Relaxed surfaces of Cu2InBSe4 (I-4)

Miller indices refer to the conventional cell with roughly a = 5.6 Å, c = 11.0 Å. A slab's termination, or an adsorbate's site, needn't be the most stable one. Unless it was free, the lattice is the bulk crystal's, which may come from another functional.

A (101) slab (3 B, 6 Cu, 3 In and 12 Se atoms), relaxed in r2SCAN+rVV10 with the first 10 atoms held:
24
Lattice="5.486 0 0 -2.743 6.0559 0 0 0 28.434" pbc="T T F"
Se -1.612 5.588 11.482
Cu 2.743 3.571 12.061
Se 4.173 1.69 12.373
Cu 0 5.978 13.284
Se 1.612 4.292 14.031
In 0 2.329 14.506
Se 1.313 0.229 15.248
B 2.743 4.735 15.729
Se 3.874 3.103 16.373
Cu 2.743 1.086 16.952
Se -1.169 3.927 7.179
Cu 2.832 5.344 8.013
Cu 2.951 2.779 8.731
Se 4.289 0.725 9.179
In -0.194 4.771 9.434
Se 1.233 2.762 10.361
B -0.01 1.131 10.857
Se 1.492 5.303 17.295
Cu -0.017 3.608 18.135
Se 1.497 1.808 18.859
In 2.868 5.7 19.5
B 3.097 1.951 20.009
Se -1.306 3.593 20.248
Se 3.659 0.391 21.038

A (102) slab (6 B, 12 Cu, 6 In and 24 Se atoms), relaxed in r2SCAN+rVV10 with the first 16 atoms held:
48
Lattice="5.486 0 0 0 15.3943 0 0 0 24.4348" pbc="T T F"
Se 1.43 5.691 11.018
Cu 0 3.726 11.319
Cu 0 7.574 11.319
B 0 11.423 11.319
In 0 15.271 11.319
Se 1.131 9.67 11.411
Se 1.313 13.045 11.356
Se 1.612 1.89 11.493
Se 4.173 11.433 12.942
B 2.743 1.771 13.244
In 2.743 5.619 13.244
Cu 2.743 9.468 13.244
Cu 2.743 13.316 13.244
Se 3.874 0.018 13.335
Se 4.056 3.393 13.28
Se 4.355 7.632 13.417
Se 1.341 9.55 6.985
Se 1.3 1.426 7.262
Se 1.35 13.655 7.352
Se 1.776 5.794 7.603
Cu 0.558 11.536 7.903
Cu 0.337 7.688 7.983
B 0.39 15.201 7.985
In 0.51 3.669 8.229
Se 4.191 15.32 9.078
Cu 2.647 1.865 9.242
In 2.558 9.605 9.209
B 2.775 5.767 9.391
Cu 2.691 13.261 9.353
Se 4.01 7.395 9.466
Se 3.831 3.916 9.552
Se 4.359 11.522 9.566
Se 1.428 1.895 14.87
Se 1.348 9.099 15.149
B 5.479 7.485 15.223
In 5.436 11.221 15.214
Cu 5.468 15.392 15.206
Se 1.103 5.7 15.261
Se 1.502 13.401 15.297
Cu 5.042 3.802 15.42
Cu 3.182 9.463 16.522
B 3.04 13.272 16.507
In 3.348 1.791 16.577
Cu 3.115 5.62 16.559
Se 4.45 7.555 16.94
Se 3.797 11.594 17.246
Se 4.126 14.778 17.201
Se 4.241 3.843 17.642

A (110) slab (3 B, 6 Cu, 3 In and 12 Se atoms), relaxed in r2SCAN+rVV10 with the first 8 atoms held:
24
Lattice="6.6482 0 0 -2.1211 6.3007 0 0 0 24.3787" pbc="T T F"
Se 0.893 3.875 11.049
Cu 3.324 0 11.178
B -1.061 3.15 11.178
Se 5.524 1.068 11.308
Se 4.718 3.934 12.907
Cu 0 0 13.118
In 2.264 3.15 13.118
Se 2.303 0.574 13.329
Se 5.331 0.688 7.114
Se 1.249 4.254 7.088
Cu -0.616 2.963 7.838
B 1.527 6.059 7.774
Se 2.507 0.816 9.033
Cu 2.12 3.225 9.071
In 0.051 0.01 9.22
Se 4.511 3.734 9.505
Se 5.28 0.795 14.931
B 3.352 0.02 15.062
Cu 5.355 3.286 15.218
Se 1.118 4.229 15.192
Cu 2.784 3.149 16.383
In -1.846 5.842 16.443
Se 2.512 0.789 16.758
Se 4.717 3.617 17.534

A (103) slab (4 B, 8 Cu, 4 In and 16 Se atoms), relaxed in r2SCAN+rVV10 with the first 13 atoms held:
32
Lattice="5.486 0 0 -2.743 9.8421 0 0 0 25.9784" pbc="T T F"
Se 1.612 0.315 10.743
Cu 0 2.149 10.932
Se 1.43 4.136 11.021
Cu 0 5.923 11.684
Se 1.131 7.961 12.184
B 0 9.698 12.437
Se 4.056 1.44 12.79
In 2.743 3.63 13.189
Se -1.131 5.571 13.752
Cu 2.743 7.404 13.941
Se -1.313 9.391 14.03
Cu 0 1.337 14.694
Se 1.131 3.374 15.193
In 1.002 2.195 7.746
Se 1.79 4.837 7.682
Se 1.241 8.697 7.882
Cu 0.366 6.56 8.418
Cu 2.985 0.724 8.855
Se 4.048 2.795 9.101
B 2.799 4.467 9.388
Se -1.47 6.111 9.84
In 2.575 8.306 10.015
B -0.051 5.072 15.501
Se 1.306 6.687 15.765
In -0.044 8.819 16.26
Se 4.226 1.049 16.697
Cu 2.729 3.025 16.992
Se -1.157 4.799 17.179
Cu 3.146 6.792 17.202
B 0.323 0.763 17.875
Se -1.696 8.769 18.281
Se 1.161 2.271 18.665

A (215) slab (7 B, 14 Cu, 7 In and 28 Se atoms), relaxed in r2SCAN+rVV10 with the first 22 atoms held:
56
Lattice="10.2172 0 0 -2.853 9.8108 0 0 0 25.4705" pbc="T T F"
Cu 4.326 1.354 10.817
Se 2.059 2.089 10.755
Se -0.135 5.233 10.86
B 3.636 8.008 11.223
Se 1.757 8.888 11.459
In 5.799 4.85 11.628
Se 3.497 6.011 11.816
Cu 7.962 1.693 12.033
Cu 7.272 8.346 12.438
Se 5.005 9.081 12.376
Se 5.664 2.414 12.481
B -0.783 5.189 12.844
Se 7.556 6.069 13.08
In 1.38 2.032 13.249
Se -0.922 3.192 13.437
Cu 0.69 8.685 13.654
Se 0.587 6.262 13.997
Cu 2.853 5.528 14.06
Se -1.607 9.406 14.102
B 5.016 2.37 14.465
Se 3.138 3.25 14.701
In 4.326 9.024 14.87
In 7.868 0.593 7.45
Se 0.931 7.961 7.421
Se 1.232 1.271 7.665
Cu 3.378 0.442 7.886
Se 3.108 4.435 8.12
Cu 2.706 6.709 8.199
Se 5.227 1.798 8.575
B 4.851 3.723 8.565
Se 6.485 4.896 9.048
Se 4.231 8.149 9.263
Cu 6.374 7.279 9.401
B 0.664 1.047 9.558
Se 8.919 1.646 9.832
Cu 8.471 3.899 9.794
In 0.12 7.672 9.825
Se -2.211 8.775 10.196
Cu 2.161 4.519 10.374
Se 4.876 0.366 14.996
Cu 6.654 5.713 15.387
Cu 8.717 2.733 15.727
Se 6.373 3.316 15.709
Se 4.233 6.566 15.692
B -2.315 9.394 16.08
Se 8.882 0.406 16.352
In -0.266 6.087 16.512
Se 7.723 7.397 16.799
Cu 1.951 2.959 16.865
Cu 0.87 9.438 16.858
B 3.027 6.257 17.235
Se 1.723 0.598 17.41
Se -0.252 3.713 17.454
Se 1.586 7.454 17.864
Se 3.224 4.605 18.227
In 6.089 4.663 18.152

A (125) slab (7 B, 14 Cu, 7 In and 28 Se atoms), relaxed in r2SCAN+rVV10 with the first 20 atoms held:
56
Lattice="10.2172 0 0 2.853 9.8108 0 0 0 25.3822" pbc="T T F"
Cu 9.342 3.944 10.917
Cu 11.505 7.102 11.323
Se 3.393 8.217 11.296
Se 2.574 1.095 11.545
B 0.597 0.448 11.728
Se 5.223 4.386 12.033
Se 7.123 7.717 12.037
In 2.76 3.606 12.133
Cu 4.923 6.763 12.538
Cu 4.233 0.11 12.944
Se 6.339 1.225 12.917
Se 8.373 3.914 13.166
B 6.396 3.267 13.349
Se 10.068 0.725 13.658
Se 11.022 7.204 13.654
In 8.559 6.425 13.754
Cu 10.722 9.582 14.16
Se 1.921 4.044 14.538
Cu 10.032 2.929 14.565
Se 3.954 6.733 14.787
Se 11.34 5.658 7.114
Se 12.864 9.242 7.273
Se 2.302 2.637 7.85
In 9.516 3.939 7.961
Cu 11.235 7.78 8.099
Cu 10.555 1.485 8.295
Se 4.17 5.327 8.316
B 2.259 4.616 8.483
Se 5.737 2.085 8.606
Se 6.764 8.548 8.71
In 4.212 7.893 8.8
Cu 3.587 1.151 9.225
Se 7.8 5.365 9.586
Cu 5.733 4.157 9.702
Se 9.816 8.11 9.968
B 7.844 7.432 10.06
In 7.002 0.875 10.42
Se 11.583 4.898 10.418
Se 9.58 1.566 10.477
B 1.973 6.08 15.034
Se 3.699 0.225 15.301
Se 5.77 3.462 15.316
In 4.052 9.204 15.459
Cu 5.856 5.746 15.62
Cu 3.529 2.766 15.858
B 7.969 8.87 16.029
Se 7.743 6.893 16.293
Se 9.655 9.766 16.37
Cu 9.568 5.396 16.774
Se 9.272 3.074 16.872
Se 11.689 6.334 16.965
Cu 11.613 8.678 17.012
B 0.646 2.077 17.499
Se 0.406 0.077 17.828
In 6.524 2.442 17.895
Se 2.35 2.828 17.926

A (111) slab (6 B, 12 Cu, 6 In and 24 Se atoms), relaxed in r2SCAN+rVV10 with the first 19 atoms held:
48
Lattice="7.7584 0 0 -3.8792 11.4738 0 0 0 25.0977" pbc="T T F"
Se 2.069 0.062 10.626
Cu -1.94 6.966 10.821
B 1.94 6.966 10.821
Se 0.211 8.105 11.093
Se 3.668 8.018 11.336
Cu 0 3.77 11.733
In 3.879 3.77 11.733
Se 1.81 5.286 12.054
Se 5.948 5.143 12.452
B 1.94 0.573 12.646
Cu 5.819 0.573 12.646
Se 0.211 1.712 12.918
Se 3.668 1.625 13.161
In 0 8.851 13.559
Cu 3.879 8.851 13.559
Se -2.069 10.367 13.879
Se 2.069 10.224 14.277
Cu 1.94 5.654 14.472
B 5.819 5.654 14.472
In 0.277 5.097 7.034
Se 4.193 9.522 7.407
Se -0.185 9.592 7.397
B -1.813 8.549 7.78
Cu 1.933 8.547 7.854
Se -1.687 6.682 8.379
Cu 4.198 5.451 8.853
Se 2.068 6.394 8.872
Se 4.098 3.094 9.153
Se -0.284 3.168 9.331
B 5.851 2.105 9.517
Cu 1.847 2.179 9.623
Cu -0.015 10.103 9.726
In 3.848 10.184 9.885
Se 5.644 0.265 10.211
Se 4.082 6.789 14.766
Se -0.197 6.691 15.013
Cu 3.809 2.52 15.433
In 0.064 2.552 15.432
Se 5.684 4.042 15.736
Se 2.069 3.947 16.127
Cu -1.876 10.823 16.329
B 1.874 10.891 16.278
Se 4.104 0.544 16.708
Cu -0.21 8.188 16.771
In 4.073 8.345 16.823
Se 7.504 0.405 16.855
Se 1.775 9.23 17.525
Se -1.755 9.204 18.132

A (215) slab (7 B, 14 Cu, 7 In and 28 Se atoms), relaxed in r2SCAN+rVV10 with the first 20 atoms held:
56
Lattice="10.2172 0 0 -2.853 9.8108 0 0 0 25.3245" pbc="T T F"
Se 3.138 3.25 10.649
In 4.326 9.024 10.817
Se 4.877 0.374 11.006
Cu 6.489 5.866 11.223
Cu 8.652 2.709 11.628
Se 6.385 3.444 11.566
Se 4.191 6.587 11.67
B -2.256 9.362 12.033
Se 8.936 0.431 12.27
In -0.093 6.205 12.438
Se 7.822 7.366 12.627
Cu 2.07 3.048 12.844
Se 1.967 0.625 13.187
Cu 1.38 9.701 13.249
Se -0.227 3.768 13.291
B 3.543 6.544 13.654
Se 1.665 7.423 13.891
In 5.706 3.386 14.06
Se 3.404 4.547 14.248
Cu 7.869 0.229 14.465
Se 1.823 8.983 7.506
Se 3.564 6.147 7.589
B 3.467 8.108 7.846
Se 8.025 5.947 8.13
Se 5.191 9.104 8.341
In 2.002 1.907 8.356
Se 5.572 2.452 8.451
Cu 7.802 1.734 8.744
In 5.63 5.038 8.754
Cu 7.094 7.836 9.131
B -0.813 5.043 9.219
Se -0.612 3.119 9.396
Cu 0.572 8.721 9.58
Cu 2.98 5.458 9.849
Se 0.642 6.235 9.932
Se -1.676 9.47 10.068
B 4.966 2.371 10.412
Se 4.899 7.621 14.834
Se 5.559 0.947 14.936
Cu 7.214 6.921 14.917
B -0.763 3.762 15.297
Se 7.502 4.596 15.516
In 1.4 0.366 15.724
Se 9.328 1.714 15.768
Cu 0.48 7.108 16.135
Cu 2.763 4.234 16.632
Se 0.405 4.751 16.624
Se -1.748 7.851 16.655
B 4.793 0.92 16.926
Se 2.949 1.824 17.123
In 3.627 7.154 17.074
Cu 6.191 3.831 17.335
Cu 7.828 1.757 17.414
Se 1.654 8.725 17.563
Se 4.349 5.05 18.227
Se 5.876 1.77 18.457

A (112) slab (4 B, 8 Cu, 4 In and 16 Se atoms), relaxed in r2SCAN+rVV10 with the first 16 atoms held:
32
Lattice="6.6482 0 0 0 7.7584 0 0 0 24.8587" pbc="T T F"
Cu 2.121 0 10.32
Cu 5.445 1.94 10.32
In 2.121 3.879 10.32
B 5.445 5.819 10.32
Se 6.466 7.547 10.895
Se 3.492 5.948 11.045
Se 6.315 4.091 11.104
Se 3.245 1.81 11.388
In 6.506 0 13.471
B 3.182 1.94 13.471
Cu 6.506 3.879 13.471
Cu 3.182 5.819 13.471
Se 4.202 3.668 14.045
Se 1.228 2.069 14.195
Se 4.052 0.211 14.255
Se 0.981 5.69 14.538
In 4.694 7.449 6.171
Se 2.182 3.571 7.677
B 1.181 1.795 7.786
Se 2.276 0.162 7.855
Se 5.891 1.674 7.877
Cu 1.115 5.843 7.917
Cu 4.525 3.518 8.036
Se 5.442 5.659 8.286
B 0.898 5.869 16.613
Cu 4.151 0.05 16.704
Cu 0.917 1.907 16.67
In 4.22 3.842 16.702
Se 5.597 5.969 17.367
Se 1.874 7.526 17.366
Se 1.715 4.133 17.481
Se 5.416 1.787 17.684

A (111) slab (6 B, 12 Cu, 6 In and 24 Se atoms), relaxed in r2SCAN+rVV10 with the first 19 atoms held:
48
Lattice="7.7584 0 0 -3.8792 11.4738 0 0 0 24.8948" pbc="T T F"
Se 3.668 8.018 10.423
Cu 0 3.77 10.821
In 3.879 3.77 10.821
Se 1.81 5.286 11.141
Se 5.948 5.143 11.539
B 1.94 0.573 11.733
Cu 5.819 0.573 11.733
Se 0.211 1.712 12.005
Se 3.668 1.625 12.249
In 0 8.851 12.646
Cu 3.879 8.851 12.646
Se -2.069 10.367 12.966
Se 2.069 10.224 13.364
Cu 1.94 5.654 13.559
B 5.819 5.654 13.559
Se 4.091 6.794 13.831
Se -0.211 6.706 14.074
In 0 2.458 14.472
Cu 3.879 2.458 14.472
Se -2.107 6.911 7.264
Se 2.108 6.429 7.949
Cu 4.217 5.26 7.992
In 4.092 9.655 8.09
In -0.269 5.469 8.15
Se 4.178 2.945 8.261
Se -0.13 2.883 8.406
B 5.885 1.957 8.697
Cu 2.072 1.948 8.792
Se 6.03 0.144 9.31
Cu -2.075 6.802 9.741
Cu 0.233 10.416 9.699
Se -1.897 11.344 9.806
B 2.012 6.981 9.93
Se 0.223 8.109 10.145
Se 5.681 3.992 14.747
Se 2.065 3.871 15.178
Cu -1.896 10.806 15.378
B 1.868 10.792 15.372
Se 4.106 0.477 15.807
Se 7.498 0.344 15.965
Cu -0.081 7.629 16.341
In 3.97 7.786 16.298
Se 1.786 9.149 16.632
B 1.91 4.987 16.837
Cu 5.864 5.099 16.862
Se -1.757 9.119 17.051
Se 0.277 5.612 17.695
Se 3.62 5.563 17.722

A (123) slab (6 B, 12 Cu, 6 In and 24 Se atoms), relaxed in r2SCAN+rVV10 with the first 18 atoms held:
48
Lattice="6.6482 0 0 -2.2635 12.0565 0 0 0 26.6985" pbc="T T F"
Se 0.191 0.414 11.225
Cu 1.061 2.695 11.419
Se 0.751 10.693 11.768
In 4.385 0.823 11.926
Se 4.425 9.189 12.33
Se 0.997 7.109 12.382
B -1.203 11.007 12.433
Cu 2.121 9.135 12.94
Se 4.575 4.982 13.252
Cu -1.203 7.263 13.447
Se 0.751 3.205 13.795
In 2.121 5.391 13.953
Se 4.425 1.7 14.358
Se -1.266 11.676 14.41
B 5.445 3.519 14.46
Cu 2.121 1.646 14.967
Se 2.312 9.55 15.279
Cu 3.182 11.831 15.474
Se 2.649 3.11 7.127
Se 5.332 1.44 7.659
Se 0.178 11.996 8.157
In 0.404 3.211 8.258
Se 3.211 10.049 8.288
B 3.397 1.734 8.438
Cu -2.108 11.932 8.808
Se 0.195 7.857 9.114
Cu 1.092 10.136 9.379
Se 2.966 6.158 9.652
In 4.36 8.368 9.823
Se -0.006 4.653 10.338
Se 3.29 2.539 10.39
B 1.087 6.492 10.38
Cu 4.301 4.651 10.891
Se 5.103 7.825 15.753
In -0.145 9.959 16.017
Se 5.49 4.093 16.425
Cu -0.128 6.159 16.402
Se 2.163 6.251 16.446
B 3.189 8.086 16.528
Cu 3.209 4.16 16.884
Se 1.938 2.264 17.357
Se 4.938 0.677 17.767
B 2.982 0.706 17.851
Cu 3.808 10.775 18.156
Se -0.353 11.155 18.439
Se 3.328 8.514 18.51
Cu 1.41 9.716 18.57
In -0.46 3.002 18.965
